Relaxed crystal structures

Ge5Sb2Te8 (P-3m1), relaxed in r2SCAN+rVV10:
{"group": "P-3m1", "cell": {"a": 4.226, "c": 27.526}, "sites": [["Ge", "1a", 0, 0, 0], ["Te", "2d", "1/3", "2/3", 0.0619], ["Ge", "2d", "2/3", "1/3", 0.124], ["Te", "2c", 0, 0, 0.1856], ["Ge", "2d", "1/3", "2/3", 0.2482], ["Te", "2d", "2/3", "1/3", 0.3088], ["Sb", "2c", 0, 0, 0.3826], ["Te", "2d", "1/3", "2/3", 0.445]]}

ScGe2SbTe6 (R3), relaxed in r2SCAN+rVV10:
{"group": "R3", "cell": {"a": 7.203, "c": 21.37}, "sites": [["Sc", "3a", 0, 0, 0.3333], ["Sb", "3a", 0, 0, 0.666], ["Ge", "3a", 0, 0, 0.0552], ["Ge", "3a", 0, 0, 0.9432], ["Te", "9b", 0.0154, 0.3531, 0.0884], ["Te", "9b", 0.0184, 0.6636, 0.9107]]}

BiScGe2Te6 (R3), relaxed in r2SCAN+rVV10:
{"group": "R3", "cell": {"a": 7.247, "c": 21.48}, "sites": [["Sc", "3a", 0, 0, 0.3333], ["Bi", "3a", 0, 0, 0.6661], ["Ge", "3a", 0, 0, 0.0557], ["Ge", "3a", 0, 0, 0.9441], ["Te", "9b", 0.0232, 0.3541, 0.0891], ["Te", "9b", 0.0252, 0.6708, 0.9103]]}

Ge2Te3 (R-3), relaxed in r2SCAN+rVV10:
{"group": "R-3", "cell": {"a": 7.084, "c": 23.17}, "sites": [["Ge", "6c", 0, 0, 0.3876], ["Ge", "6c", 0, 0, 0.282], ["Te", "18f", -0.0029, 0.3185, 0.0943]]}

Ge2Te3 (R-3), relaxed in r2SCAN+D4:
{"group": "R-3", "cell": {"a": 7.097, "c": 23.561}, "sites": [["Ge", "6c", 0, 0, 0.3865], ["Ge", "6c", 0, 0, 0.2827], ["Te", "18f", -0.0026, 0.3216, 0.0933]]}

GeSiTe3 (R-3), relaxed in r2SCAN+rVV10:
{"group": "R-3", "cell": {"a": 7.024, "c": 23.37}, "sites": [["Ge", "6c", 0, 0, 0.3826], ["Si", "6c", 0, 0, 0.2806], ["Te", "18f", -0.0073, 0.3222, 0.0923]]}

Ge2Te3 (P1), relaxed in r2SCAN+rVV10:
{"group": "P1", "cell": {"a": 15.472, "b": 7.579, "c": 7.29, "alpha": 71.79, "beta": 98.64, "gamma": 119.84}, "sites": [["Ge", "1a", 0.1667, 0.6667, 0.674], ["Ge", "1a", 0.1659, 0.7733, 0.3239], ["Ge", "1a", 0.3329, 0.5583, 0.4458], ["Ge", "1a", 0.3316, 0.2213, 0.5517], ["Ge", "1a", 0.7367, 0.7198, 0.4264], ["Ge", "1a", 0.5878, 0.6755, 0.5493], ["Ge", "1a", 0.7588, 0.2347, 0.4398], ["Ge", "1a", 0.9092, 0.5056, 0.5448], ["Te", "1a", 0.173, -0.0246, 0.7643], ["Te", "1a", 0.6616, -0.0517, 0.7491], ["Te", "1a", 0.0022, 0.321, 0.7769], ["Te", "1a", 0.4916, 0.2874, 0.7559], ["Te", "1a", 0.3252, 0.6292, 0.7699], ["Te", "1a", 0.8416, 0.6543, 0.7273], ["Te", "1a", 0.325, 0.1338, 0.2298], ["Te", "1a", 0.8156, 0.1086, 0.2113], ["Te", "1a", -0.0012, 0.7703, 0.2171], ["Te", "1a", 0.4967, 0.7951, 0.2467], ["Te", "1a", 0.1763, 0.481, 0.2338], ["Te", "1a", 0.6805, 0.4608, 0.2174]]}

Ge2Te3 (R-3), relaxed in r2SCAN+rVV10:
{"group": "R-3", "cell": {"a": 15.36, "c": 19.92}, "sites": [["Ge", "6c", 0, 0, 0.3977], ["Ge", "6c", 0, 0, 0.276], ["Ge", "18f", 0.0794, 0.2586, -0.0184], ["Ge", "18f", 0.2306, 0.4077, 0.0193], ["Te", "18f", 0.1744, 0.0142, 0.089], ["Te", "18f", 0.6595, -0.0143, 0.0907], ["Te", "18f", 0.1715, 0.5041, 0.0974], ["Te", "18f", 0.6754, 0.5002, 0.0912]]}

Ge3SiTe6 (R3), relaxed in r2SCAN+rVV10:
{"group": "R3", "cell": {"a": 7.055, "c": 23.317}, "sites": [["Ge", "3a", 0, 0, 0.384], ["Si", "3a", 0, 0, 0.2816], ["Ge", "3a", 0, 0, 0.6143], ["Ge", "3a", 0, 0, 0.7189], ["Te", "9b", 0, 0.3212, 0.0937], ["Te", "9b", 0.0101, 0.6792, 0.9072]]}

GeSiTe3 (P-3), relaxed in r2SCAN+rVV10:
{"group": "P-3", "cell": {"a": 7.008, "c": 7.86}, "sites": [["Ge", "2d", "1/3", "2/3", 0.1436], ["Si", "2d", "1/3", "2/3", 0.8403], ["Te", "6g", -0.0056, 0.3198, 0.2719]]}

Ge3SiTe6 (R-3), relaxed in r2SCAN+rVV10:
{"group": "R-3", "cell": {"a": 15.287, "c": 19.945}, "sites": [["Si", "6c", 0, 0, 0.3953], ["Si", "6c", 0, 0, 0.2787], ["Ge", "18f", 0.0787, 0.2594, -0.0188], ["Ge", "18f", 0.2307, 0.4096, 0.0186], ["Te", "18f", 0.175, 0.0144, 0.0887], ["Te", "18f", 0.6578, -0.0165, 0.091], ["Te", "18f", 0.174, 0.5096, 0.0959], ["Te", "18f", 0.6731, 0.4946, 0.0903]]}

Ge3SiTe6 (P1), relaxed in r2SCAN+rVV10:
{"group": "P1", "cell": {"a": 15.339, "b": 7.588, "c": 8.02, "alpha": 89.84, "beta": 118.47, "gamma": 119.87}, "sites": [["Si", "1a", 0.2248, 0.7248, 0.1744], ["Si", "1a", 0.1055, 0.61, -0.1725], ["Ge", "1a", 0.3049, 0.4595, -0.0567], ["Ge", "1a", 0.3426, 0.1945, 0.0566], ["Ge", "1a", 0.7115, 0.6122, -0.0672], ["Ge", "1a", 0.6016, 0.6483, 0.0547], ["Ge", "1a", 0.7443, 0.1403, -0.0492], ["Ge", "1a", 0.9295, 0.4854, 0.0597], ["Te", "1a", 0.2662, 0.0802, 0.2897], ["Te", "1a", 0.7454, 0.0491, 0.2655], ["Te", "1a", 0.1061, 0.452, 0.2886], ["Te", "1a", 0.5746, 0.3887, 0.2625], ["Te", "1a", 0.4139, 0.753, 0.2711], ["Te", "1a", 0.921, 0.7465, 0.2499], ["Te", "1a", 0.2316, -0.1043, -0.2717], ["Te", "1a", 0.72, -0.1364, -0.2884], ["Te", "1a", -0.0876, 0.5654, -0.2695], ["Te", "1a", 0.4066, 0.5824, -0.2538], ["Te", "1a", 0.0738, 0.2607, -0.2776], ["Te", "1a", 0.582, 0.2125, -0.27]]}
